Relaxed structures from a DFT study of interstitial H in amorphous In-Ga-Zn oxide (In:Ga:Zn = 3:1:1)

They can include metastable forms and reference structures, such as a clean host or a free molecule. Learned potentials proposed many of the starting structures, and made any amorphous part.

A periodic cell (Ga14HIn42O98Zn14, charge +1), relaxed in HSE06:
169
Lattice="13.0071 0 0 0 13.0071 0 0 0 13.0071" pbc="T T T"
O 3.151 5.808 0.033
O 2.269 8.492 0.015
O 3.658 11.213 0.202
O 8.164 8.348 0.308
O 6.412 10.504 0.31
O 10.331 5.749 0.518
Ga 5.008 6.002 0.522
Ga 11.638 7.068 0.634
Zn 11.507 10.321 0.617
O 6.909 5.483 0.732
Ga 1.804 6.849 0.714
Zn 8.389 10.334 0.697
O 8.969 0.694 0.777
Ga 8.065 2.238 0.849
In 3.226 3.459 0.901
In 1.88 10.32 0.938
In 12.56 2.4 0.999
O 1.163 3.748 0.994
O 5.406 7.699 1.218
O 1.57 12.584 1.23
Ga 3.218 0.408 1.335
Ga 5.074 10.994 1.405
O 6.301 2.233 1.478
O 12.012 8.678 1.542
O 4.479 4.794 1.99
In 7.436 7.281 1.982
O 11.585 11.782 2.053
Zn 9.969 0.009 2.228
O 4.751 12.696 2.162
O 8.612 3.386 2.255
In 6.541 4.186 2.345
O 11.726 3.66 2.372
O 8.858 11.234 2.389
O 3.396 1.964 2.535
In 10.07 4.999 2.451
O 1.786 6.651 2.511
O 11.904 6.368 2.679
O 1.207 10.14 2.829
In 0.419 4.961 2.874
O 4.46 10.151 2.89
O 0.263 1.545 3.045
O 9.099 6.733 3.054
In 0.424 12.172 3.125
In 5.528 1.384 3.248
Ga 12.21 8.081 3.281
O 6.409 6.005 3.447
In 3.506 5.864 3.484
O 7.452 8.987 3.526
Zn 10.548 10.896 3.514
O 10.276 1.131 3.798
Ga 1.994 1.745 3.78
O 2.104 4.2 3.804
O 2.252 12.885 3.862
In 7.591 11.265 4.043
O 7.232 0.394 4.097
Zn 2.121 8.998 4.146
In 11.785 2.628 4.241
O 6.527 3.139 4.241
In 5.487 8.78 4.196
O 10.92 9.136 4.161
In 8.6 2.393 4.27
In 3.92 11.719 4.337
O 3.679 7.787 4.413
O 9.952 4.067 4.48
In 9.145 8.086 4.598
O 0.319 8.16 4.795
O 12.197 11.702 4.788
O 12.586 4.547 5.002
O 4.727 0.607 5.139
O 5.814 10.711 5.149
O 9.313 11.5 5.168
O 4.213 5.24 5.337
In 6.295 5.17 5.299
O 2.768 10.386 5.364
Zn 10.787 12.978 5.459
O 1.912 2.135 5.575
Ga 10.911 5.138 5.663
In 12.371 9.897 5.729
O 10.458 6.909 5.787
In 2.032 4.324 5.898
O 6.11 7.422 5.875
O 11.81 1.708 6.11
In 6.799 0.754 6.189
O 8.648 1.704 6.253
O 1.951 6.341 6.488
In 3.951 7.022 6.526
O 8.579 8.976 6.47
In 3.616 1.479 6.709
Ga 0.552 7.405 6.784
O 7.033 4.358 6.976
Zn 5.51 10.699 7.116
Zn 0.397 1.914 7.158
Ga 7.243 7.905 7.234
O 0.698 9.162 7.185
In 9.108 11.12 7.232
O 3.556 3.561 7.28
O 10.477 4.458 7.336
O 11.008 9.974 7.293
In 2.407 10.38 7.375
O 7.026 12.083 7.439
O 10.546 12.729 7.501
In 10.285 1.87 7.636
O 0.805 3.925 7.63
O 5.531 1.593 7.68
In 10.278 7.941 7.664
O 3.697 8.752 7.728
O 4.013 11.873 7.803
O 12.263 6.825 8.012
O 0.933 11.808 7.956
O 8.456 6.816 8.07
O 2.057 1.429 8.199
O 5.032 6.169 8.211
Zn 12.018 11.584 8.212
In 5.42 3.991 8.264
O 6.315 9.159 8.272
In 8.496 4.79 8.472
In 12.109 4.574 8.586
O 12.062 2.341 8.919
In 2.263 3.357 9.008
In 5.641 12.955 9.03
O 9.296 2.958 9.066
In 4.742 7.86 9.339
O 8.815 10.754 9.272
In 2.091 12.763 9.379
O 10.356 8.405 9.716
Ga 7.22 10.047 9.687
O 6.93 4.052 9.784
O 4.176 3.396 9.884
O 11.998 11.175 10.119
O 3.001 6.87 10.177
O 5.953 11.244 10.194
In 12.136 7.442 10.301
O 3.917 0.184 10.391
In 8.213 2.077 10.518
O 11.943 5.399 10.459
O 0.807 8.614 10.523
Zn 10.278 10.364 10.483
O 2.183 10.95 10.472
O 6.438 1.121 10.627
O 9.887 0.818 10.782
O 7.341 8.596 10.779
Ga 0.45 10.389 10.813
In 11.746 1.723 10.866
O 1.784 4.102 10.852
O 8.925 5.692 10.937
O 0.897 0.75 10.999
In 3.673 5.132 11.082
O 4.303 9.051 11.082
Ga 2.519 8.273 11.21
In 4.161 11.197 11.208
H 1.54 1.36 11.398
In 4.727 1.98 11.407
In 9.144 7.689 11.486
O 5.513 6.409 11.645
In 7.09 4.917 11.683
Zn 0.322 4.656 11.942
Zn 10.411 4.765 11.855
O 11.118 7.998 12.096
O 11.806 3.368 12.171
O 8.215 3.177 12.285
O 4.815 3.838 12.431
In 6.073 8.564 12.431
Zn 9.946 12.802 12.385
O 9.943 10.847 12.467
O 0.244 10.742 12.634
Zn 0.399 12.688 12.698
O 11.876 0.784 12.879
O 3.285 1.54 12.881
O 0.233 6.338 12.952

A periodic cell (Ga14HIn42O98Zn14, charge +1), relaxed in r2SCAN:
169
Lattice="13.0071 0 0 0 13.0071 0 0 0 13.0071" pbc="T T T"
O 11.788 0.757 0.024
O 2.231 8.464 0.036
O 3.159 5.743 0.089
O 0.225 6.211 0.052
O 8.159 8.367 0.254
O 6.375 10.487 0.332
O 3.609 11.235 0.289
O 1.456 3.131 0.481
O 10.312 5.738 0.512
Ga 4.999 6.021 0.558
Ga 11.629 7.073 0.612
Zn 11.453 10.418 0.562
Ga 1.809 6.8 0.736
Zn 8.369 10.356 0.683
O 8.877 0.666 0.774
O 6.911 5.505 0.752
Ga 8.043 2.249 0.853
In 12.517 2.423 1.013
In 3.553 3.245 0.961
In 1.764 10.266 0.983
O 5.388 7.722 1.243
Ga 3.285 0.194 1.344
O 1.55 12.52 1.283
O 11.98 8.762 1.372
O 6.277 2.302 1.517
Ga 5.036 10.863 1.473
O 4.531 4.756 2.02
In 7.449 7.311 1.954
O 11.558 11.78 2.074
Zn 10.001 0.052 2.172
O 8.665 3.393 2.235
O 4.796 12.558 2.32
O 11.977 3.848 2.399
In 6.62 4.25 2.416
In 10.139 5.023 2.447
O 8.851 11.259 2.355
O 3.43 1.856 2.599
O 1.844 6.773 2.555
O 11.881 6.611 2.689
O 0.965 9.924 2.88
O 4.305 10.001 2.895
O 0.285 1.545 3.041
O 9.024 6.654 3.097
Ga 12.4 8.398 3.138
In 0.362 12.193 3.136
In 5.54 1.379 3.275
In 0.365 5.34 3.285
In 3.574 5.867 3.51
O 6.283 6.109 3.481
O 7.479 9 3.468
Zn 10.51 10.974 3.554
O 10.349 1.178 3.738
Ga 2.011 1.638 3.809
O 2.074 4.295 3.803
O 2.221 12.785 3.901
In 7.585 11.304 4.006
O 7.288 0.455 4.087
O 11 9.22 4.121
In 8.643 2.383 4.247
In 11.858 2.69 4.235
In 5.516 8.695 4.156
Zn 2.153 8.955 4.195
O 6.583 3.194 4.279
O 10.007 4.071 4.44
In 3.94 11.674 4.377
O 3.688 7.758 4.493
In 9.221 8.141 4.523
O 0.34 8.118 4.827
O 12.208 11.76 4.838
O 12.549 4.65 5.132
O 5.823 10.681 5.078
O 9.317 11.571 5.139
O 4.764 0.593 5.15
O 4.229 5.203 5.398
In 6.326 5.207 5.353
O 2.731 10.364 5.4
Zn 10.797 0.035 5.467
O 1.955 2.107 5.574
Ga 10.828 5.179 5.693
O 10.416 6.947 5.775
In 12.431 9.934 5.753
In 2.192 4.282 5.938
O 6.104 7.423 5.902
O 11.828 1.749 6.088
In 6.828 0.803 6.196
O 8.701 1.719 6.245
O 8.583 9.027 6.409
O 1.965 6.325 6.505
In 3.947 7.042 6.592
Ga 0.561 7.41 6.74
In 3.612 1.301 6.787
O 7.072 4.369 7.024
Zn 5.543 10.702 7.047
Zn 0.4 1.911 7.158
Ga 7.27 7.951 7.207
O 0.711 9.161 7.231
In 9.107 11.159 7.216
O 3.584 3.442 7.322
O 10.42 4.466 7.339
O 11.005 10.014 7.277
In 2.415 10.425 7.446
O 7.053 12.078 7.389
O 10.555 12.768 7.504
O 0.853 3.93 7.612
In 10.264 7.993 7.628
O 4.074 11.961 7.617
O 5.575 1.601 7.715
In 10.297 1.929 7.654
O 3.696 8.778 7.812
O 12.246 6.842 7.973
O 0.923 11.833 7.994
O 8.45 6.864 8.082
O 2.009 1.39 8.213
O 6.318 9.203 8.215
Zn 12.01 11.616 8.212
In 5.421 3.929 8.266
O 5.014 6.141 8.261
In 12.123 4.584 8.518
In 8.489 4.84 8.577
O 12.08 2.38 8.875
In 5.644 12.905 9
O 9.34 3.009 9.132
In 2.227 3.297 9.052
O 8.78 10.797 9.272
In 4.78 7.849 9.399
In 1.871 12.852 9.572
O 10.295 8.449 9.684
Ga 7.2 10.044 9.664
O 6.894 3.972 9.812
O 4.135 3.379 9.916
O 11.958 11.122 10.091
O 2.984 6.867 10.211
In 12.104 7.479 10.196
O 5.899 11.202 10.186
O 3.885 0.167 10.332
O 11.856 5.423 10.386
In 8.242 2.045 10.521
Zn 10.23 10.399 10.479
O 2.169 10.925 10.475
O 6.494 1.028 10.617
O 0.778 8.618 10.551
O 7.262 8.539 10.705
O 9.926 0.797 10.761
In 11.816 1.674 10.847
Ga 0.417 10.402 10.836
O 1.722 4.103 10.893
O 8.86 5.651 10.895
O 0.68 0.717 11.017
In 3.642 5.117 11.111
O 4.274 9.07 11.132
Ga 2.492 8.293 11.216
In 4.777 1.914 11.334
In 4.122 11.229 11.255
In 9.116 7.667 11.419
In 7.01 4.859 11.703
O 5.483 6.42 11.671
Zn 0.149 4.774 11.752
Zn 10.273 4.666 11.884
O 11.106 7.903 12.025
O 11.771 3.377 12.17
O 8.276 3.195 12.294
O 4.925 3.808 12.385
In 6.05 8.561 12.416
O 9.891 10.881 12.442
Zn 9.961 12.847 12.399
H 1.544 3.065 12.512
O 0.212 10.806 12.64
Zn 0.436 12.795 12.687
O 3.665 1.341 12.987

A periodic cell (Ga14HIn42O98Zn14, charge +1), relaxed in HSE06:
169
Lattice="13.0071 0 0 0 13.0071 0 0 0 13.0071" pbc="T T T"
O 11.818 0.784 0.028
O 0.235 6.218 0.048
O 2.227 8.469 0.04
O 3.172 5.774 0.095
O 8.169 8.352 0.271
O 6.387 10.476 0.323
O 3.637 11.23 0.264
O 1.481 3.144 0.492
O 10.34 5.727 0.526
Ga 5.014 6.02 0.561
Ga 11.639 7.064 0.605
Zn 11.484 10.399 0.589
Ga 1.811 6.807 0.744
Zn 8.375 10.354 0.683
O 8.89 0.674 0.78
O 6.913 5.489 0.757
Ga 8.032 2.241 0.859
In 12.545 2.434 1.01
In 3.577 3.242 0.972
In 1.809 10.298 0.954
O 5.414 7.716 1.236
O 1.573 12.556 1.26
Ga 3.29 0.232 1.352
O 11.989 8.723 1.427
O 6.275 2.294 1.54
Ga 5.057 10.892 1.454
O 4.525 4.768 2.03
In 7.452 7.3 1.96
O 11.56 11.777 2.082
Zn 9.993 0.046 2.188
O 8.657 3.386 2.238
O 4.797 12.58 2.305
O 11.959 3.818 2.399
In 6.618 4.239 2.416
O 8.84 11.255 2.376
In 10.124 5.011 2.451
O 3.428 1.865 2.609
O 1.81 6.726 2.555
O 11.855 6.534 2.715
O 1.064 10.035 2.84
O 4.361 10.036 2.889
O 0.285 1.552 3.055
O 9.044 6.67 3.08
In 0.389 12.162 3.12
Ga 12.286 8.289 3.189
In 5.543 1.38 3.294
In 0.353 5.283 3.285
In 3.538 5.862 3.503
O 6.34 6.068 3.483
O 7.467 8.98 3.485
Zn 10.509 10.954 3.548
O 10.33 1.173 3.756
Ga 2.005 1.635 3.819
O 2.065 4.292 3.831
O 2.223 12.792 3.903
In 7.594 11.308 4.028
O 7.275 0.446 4.11
O 10.935 9.188 4.136
In 11.836 2.669 4.234
In 5.507 8.727 4.162
Zn 2.146 8.994 4.155
In 8.632 2.381 4.257
O 6.578 3.178 4.275
O 9.989 4.061 4.441
O 3.689 7.764 4.445
In 3.949 11.69 4.354
In 9.163 8.113 4.551
O 0.318 8.157 4.785
O 12.207 11.732 4.816
O 12.52 4.622 5.127
O 5.84 10.697 5.078
O 4.752 0.594 5.152
O 9.317 11.552 5.157
In 6.299 5.199 5.34
O 4.213 5.22 5.38
O 2.798 10.357 5.385
Zn 10.81 0.015 5.466
O 1.969 2.119 5.583
Ga 10.809 5.167 5.691
In 12.381 9.917 5.734
O 10.387 6.932 5.782
O 6.087 7.434 5.891
In 2.198 4.291 5.952
O 11.826 1.747 6.095
In 6.83 0.802 6.209
O 8.695 1.715 6.243
O 8.56 9.005 6.435
O 1.951 6.342 6.46
In 3.934 7.06 6.548
Ga 0.563 7.427 6.747
In 3.619 1.334 6.783
O 7.031 4.377 7.008
Zn 5.558 10.723 7.044
Zn 0.405 1.94 7.159
Ga 7.236 7.935 7.224
O 0.711 9.185 7.171
In 9.113 11.151 7.225
O 3.588 3.465 7.331
O 10.992 9.987 7.274
O 10.416 4.492 7.355
In 2.417 10.44 7.403
O 7.061 12.086 7.399
O 10.566 12.749 7.504
O 0.866 3.949 7.635
In 10.234 7.975 7.635
O 4.079 11.943 7.64
O 5.561 1.589 7.703
In 10.297 1.896 7.651
O 3.64 8.76 7.788
O 12.25 6.862 7.964
O 0.943 11.824 8.002
O 8.426 6.841 8.078
O 2.023 1.404 8.218
O 4.99 6.173 8.226
O 6.287 9.187 8.236
Zn 12.026 11.583 8.216
In 5.407 3.98 8.279
In 12.122 4.599 8.505
In 8.469 4.815 8.533
O 12.05 2.41 8.877
In 5.629 12.912 8.999
O 9.255 2.958 9.062
In 2.241 3.302 9.06
O 8.775 10.774 9.264
In 4.712 7.862 9.362
In 1.889 12.852 9.56
O 10.291 8.42 9.687
Ga 7.188 10.043 9.668
O 6.887 4.044 9.799
O 4.142 3.398 9.919
O 11.962 11.069 10.083
O 2.983 6.851 10.232
In 12.103 7.498 10.195
O 5.902 11.218 10.186
O 3.886 0.171 10.337
O 11.895 5.446 10.368
In 8.251 2.032 10.528
Zn 10.22 10.393 10.487
O 2.168 10.946 10.499
O 6.483 1.062 10.584
O 0.787 8.615 10.555
O 7.303 8.574 10.742
O 9.947 0.825 10.782
In 11.833 1.689 10.846
Ga 0.429 10.399 10.845
O 1.748 4.084 10.906
O 8.88 5.655 10.935
O 0.656 0.686 10.976
In 3.652 5.115 11.137
O 4.275 9.059 11.111
Ga 2.496 8.278 11.231
In 4.125 11.223 11.237
In 4.777 1.925 11.329
In 9.123 7.664 11.44
Zn 0.174 4.787 11.734
In 7.03 4.872 11.704
O 5.497 6.411 11.686
Zn 10.322 4.7 11.88
O 11.113 7.907 12.032
O 11.8 3.385 12.156
O 8.216 3.164 12.287
O 4.911 3.807 12.391
In 6.064 8.552 12.415
Zn 9.989 12.857 12.415
H 1.568 3.121 12.524
O 9.915 10.883 12.46
O 0.223 10.802 12.647
Zn 0.446 12.8 12.674
O 3.693 1.358 12.991

A periodic cell (Ga14HIn42O98Zn14, charge +1), relaxed in r2SCAN:
169
Lattice="13.0071 0 0 0 13.0071 0 0 0 13.0071" pbc="T T T"
O 3.721 1.456 0.019
O 0.261 6.336 0.043
O 2.317 8.52 0.153
O 11.53 0.788 0.301
O 8.164 8.351 0.274
O 6.351 10.517 0.256
O 3.518 11.439 0.309
O 10.346 5.695 0.535
Ga 5.039 5.987 0.522
O 1.379 0.78 0.622
Zn 11.427 10.345 0.625
Ga 11.61 7.069 0.661
Zn 8.367 10.317 0.696
O 8.764 0.554 0.848
O 6.957 5.481 0.77
Ga 1.865 6.824 0.775
Ga 8.01 2.179 0.872
In 3.357 3.364 0.878
In 12.746 2.395 0.963
O 1.326 3.779 1.118
O 5.426 7.684 1.25
In 1.908 10.252 1.26
Ga 3.192 0.264 1.39
Ga 5.044 10.97 1.394
O 6.263 2.273 1.541
O 11.598 8.711 1.535
Zn 10.29 0.231 1.993
O 4.507 4.732 1.974
In 7.485 7.274 1.958
O 11.645 11.747 2.154
O 8.647 3.341 2.251
O 4.864 12.597 2.307
O 11.86 3.655 2.381
In 6.589 4.211 2.391
O 8.846 11.173 2.357
In 10.14 4.948 2.458
O 3.393 1.836 2.629
O 1.942 6.58 2.578
O 2.208 12.06 2.58
O 12.006 6.499 2.679
O 4.315 9.972 2.751
In 0.465 5.038 2.92
O 0.877 9.508 2.889
O 0.396 1.501 3.212
O 9.006 6.564 3.157
Ga 12.389 8.29 3.197
In 5.511 1.391 3.294
In 0.291 12.346 3.303
In 3.708 5.902 3.503
O 6.173 6.114 3.466
O 7.516 8.948 3.479
Zn 10.447 10.906 3.487
O 10.369 1.126 3.745
Ga 2.027 2.237 3.792
O 2.138 4.125 3.902
In 7.584 11.302 3.994
O 7.253 0.451 4.141
In 5.54 8.676 4.08
In 8.643 2.35 4.24
O 11.023 9.216 4.2
In 3.934 11.631 4.18
In 11.822 2.654 4.271
O 6.573 3.211 4.285
Zn 2.078 8.922 4.324
O 10.014 4.042 4.48
O 3.686 7.835 4.527
In 9.251 8.099 4.548
O 4.598 0.507 5.044
O 12.636 4.591 5.007
O 0.309 8.067 4.998
O 5.769 10.646 5.025
O 12.291 11.797 4.977
O 9.318 11.543 5.148
O 2.462 10.653 5.242
In 6.344 5.207 5.336
O 4.223 5.245 5.407
Zn 10.764 13 5.494
O 1.953 1.968 5.6
Ga 10.949 5.161 5.66
O 10.47 6.916 5.797
In 12.423 9.914 5.796
O 6.156 7.415 5.89
In 2.171 4.366 6.018
O 11.837 1.702 6.113
In 6.865 0.733 6.217
O 8.716 1.698 6.247
O 8.623 8.995 6.436
In 4.008 7.095 6.585
O 2.035 6.377 6.672
In 3.598 1.249 6.779
Ga 0.604 7.454 6.835
O 7.091 4.394 7.018
Zn 5.444 10.607 7.031
Zn 0.429 1.875 7.16
Ga 7.304 7.923 7.227
In 9.105 11.12 7.232
O 3.6 3.442 7.297
O 10.504 4.473 7.327
O 0.774 9.222 7.306
O 11.024 10.004 7.339
In 2.374 10.587 7.359
O 7.002 11.993 7.38
O 10.534 12.746 7.547
O 5.581 1.581 7.645
In 10.322 1.924 7.64
O 0.857 3.929 7.625
O 3.855 9.025 7.608
O 4.029 12.035 7.58
In 10.307 7.962 7.657
O 0.873 11.94 8.001
O 8.491 6.848 8.108
O 12.294 6.865 8.058
In 5.442 3.96 8.238
O 2.024 1.417 8.274
O 5.028 6.228 8.275
O 6.379 9.176 8.257
Zn 11.995 11.596 8.3
In 12.153 4.594 8.578
In 8.544 4.831 8.554
O 12.093 2.393 8.863
In 5.575 12.914 8.98
O 9.397 3.013 9.143
In 2.276 3.325 9.055
In 4.767 8.013 9.335
O 8.808 10.83 9.307
In 1.779 12.9 9.642
O 10.336 8.43 9.71
Ga 7.217 10.097 9.69
O 6.941 3.989 9.791
O 4.207 3.415 9.884
O 5.836 11.203 10.133
O 3.051 6.992 10.17
O 12.009 11.067 10.204
In 12.158 7.475 10.273
O 3.839 0.227 10.362
In 8.198 2.078 10.479
O 11.961 5.407 10.473
Zn 10.255 10.357 10.5
O 2.145 10.989 10.516
O 6.465 1.035 10.566
O 0.818 8.614 10.716
O 9.867 0.805 10.779
In 11.71 1.741 10.803
O 7.322 8.616 10.751
O 1.833 4.212 10.856
O 8.938 5.638 10.916
O 0.444 0.626 11.049
In 3.739 5.21 11.025
Ga 0.466 10.39 11.005
O 4.289 9.136 11.171
Ga 2.553 8.298 11.33
In 4.094 11.295 11.279
In 4.812 1.984 11.359
In 9.13 7.673 11.426
In 7.086 4.862 11.71
O 5.58 6.444 11.66
Zn 10.476 4.761 11.845
Zn 0.347 4.727 11.916
O 11.113 7.903 12.06
O 11.907 3.346 12.17
O 8.174 3.109 12.304
O 4.916 3.899 12.381
In 6.062 8.55 12.424
Zn 9.765 12.821 12.378
O 9.907 10.869 12.462
Zn 12.972 12.674 12.694
H 1.763 1.111 12.795
O 0.302 10.791 12.859
O 3.21 5.872 12.994

A periodic cell (Ga14HIn42O98Zn14, charge +1), relaxed in HSE06:
169
Lattice="13.0071 0 0 0 13.0071 0 0 0 13.0071" pbc="T T T"
O 3.722 1.444 0.03
O 0.277 6.342 0.033
O 2.295 8.528 0.156
O 6.324 10.495 0.24
O 11.566 0.826 0.337
O 8.155 8.325 0.277
O 3.514 11.418 0.309
O 10.386 5.674 0.548
Ga 5.046 5.965 0.526
O 1.388 0.815 0.619
Zn 11.42 10.363 0.625
Ga 11.624 7.066 0.657
Zn 8.337 10.302 0.689
O 6.954 5.452 0.779
Ga 1.867 6.827 0.79
O 8.792 0.566 0.868
Ga 7.992 2.166 0.882
In 3.36 3.342 0.907
In 12.762 2.445 0.95
O 1.348 3.78 1.159
O 5.443 7.661 1.241
In 1.869 10.266 1.23
Ga 3.191 0.261 1.407
Ga 5.036 10.964 1.39
O 11.603 8.715 1.509
O 6.261 2.247 1.583
Zn 10.36 0.314 1.98
O 4.501 4.726 1.985
In 7.482 7.253 1.964
O 11.63 11.758 2.172
O 8.641 3.333 2.25
O 4.849 12.595 2.3
O 11.867 3.657 2.394
In 6.58 4.19 2.396
O 8.776 11.125 2.376
In 10.136 4.936 2.454
O 3.383 1.835 2.642
O 1.949 6.561 2.584
O 2.175 12.049 2.554
O 12.031 6.511 2.663
O 4.366 9.98 2.775
O 0.889 9.48 2.856
In 0.46 5.045 2.952
O 9.03 6.566 3.132
Ga 12.388 8.298 3.173
In 5.5 1.373 3.325
O 0.398 1.5 3.257
In 0.28 12.364 3.305
In 3.707 5.897 3.499
O 6.199 6.068 3.468
O 7.51 8.892 3.499
Zn 10.404 10.896 3.454
O 10.37 1.145 3.757
Ga 2.025 2.246 3.811
O 2.119 4.13 3.935
In 7.578 11.315 4.026
In 5.55 8.686 4.102
O 7.226 0.444 4.196
In 8.638 2.355 4.238
O 11.009 9.212 4.173
In 3.942 11.619 4.173
In 11.813 2.664 4.282
O 6.576 3.196 4.288
Zn 2.081 8.914 4.303
O 9.996 4.044 4.476
O 3.705 7.826 4.506
In 9.245 8.088 4.539
O 4.52 0.492 5.014
O 12.596 4.593 5.005
O 0.296 8.075 4.981
O 5.79 10.647 5.034
O 12.327 11.79 4.987
O 2.493 10.633 5.226
O 9.321 11.538 5.153
In 6.328 5.19 5.33
O 4.219 5.247 5.397
Zn 10.788 12.986 5.491
O 1.977 1.999 5.623
Ga 10.92 5.167 5.656
O 10.446 6.92 5.795
In 12.395 9.896 5.767
O 6.146 7.406 5.894
In 2.213 4.369 6.039
O 11.846 1.709 6.119
O 8.748 1.71 6.236
In 6.927 0.744 6.268
O 8.614 8.983 6.441
O 2.033 6.386 6.641
In 4.003 7.101 6.563
In 3.614 1.248 6.776
Ga 0.605 7.466 6.815
O 7.055 4.397 7.015
Zn 5.472 10.64 7.035
Zn 0.455 1.907 7.144
Ga 7.29 7.919 7.231
In 9.121 11.104 7.232
O 3.629 3.447 7.317
O 10.502 4.513 7.34
O 0.769 9.237 7.262
O 11.021 9.982 7.32
In 2.376 10.583 7.327
O 7.032 11.996 7.391
O 10.548 12.728 7.543
O 5.577 1.539 7.627
In 10.341 1.89 7.642
O 0.886 3.941 7.637
O 3.815 8.998 7.605
O 4.037 12.014 7.589
In 10.289 7.951 7.653
O 12.3 6.882 8.039
O 0.905 11.92 8.022
O 8.478 6.832 8.098
O 2.044 1.418 8.28
In 5.432 4.034 8.271
O 5 6.247 8.262
O 6.354 9.165 8.265
Zn 12.021 11.562 8.289
In 12.171 4.619 8.547
In 8.536 4.811 8.507
O 12.069 2.435 8.862
In 5.558 12.916 8.992
O 9.316 2.963 9.061
In 2.303 3.318 9.056
In 4.706 8.022 9.311
O 8.797 10.808 9.294
In 1.797 12.897 9.64
O 10.332 8.414 9.701
Ga 7.202 10.091 9.689
O 6.949 4.041 9.79
O 4.221 3.427 9.901
O 5.834 11.211 10.139
O 3.049 6.975 10.196
O 12.006 11.032 10.188
In 12.155 7.494 10.255
O 3.841 0.219 10.375
O 11.986 5.428 10.438
O 6.449 1.065 10.546
In 8.188 2.088 10.476
Zn 10.244 10.354 10.493
O 2.141 11.01 10.554
O 0.817 8.618 10.715
O 9.879 0.862 10.813
In 11.726 1.767 10.791
O 1.846 4.2 10.842
O 7.34 8.635 10.773
O 8.952 5.641 10.949
O 0.425 0.62 11.008
Ga 0.467 10.394 11.003
In 3.73 5.201 11.059
O 4.282 9.123 11.157
Ga 2.547 8.285 11.344
In 4.095 11.281 11.286
In 4.807 1.986 11.373
In 9.128 7.672 11.429
In 7.111 4.877 11.714
O 5.59 6.415 11.671
Zn 10.523 4.807 11.834
Zn 0.36 4.762 11.87
O 11.106 7.866 12.043
O 11.939 3.36 12.148
O 8.093 3.076 12.303
O 4.867 3.883 12.409
In 6.062 8.525 12.42
Zn 9.755 12.832 12.38
O 9.892 10.879 12.462
Zn 13.004 12.72 12.684
H 1.822 1.153 12.825
O 0.283 10.822 12.849
O 3.22 5.907 13
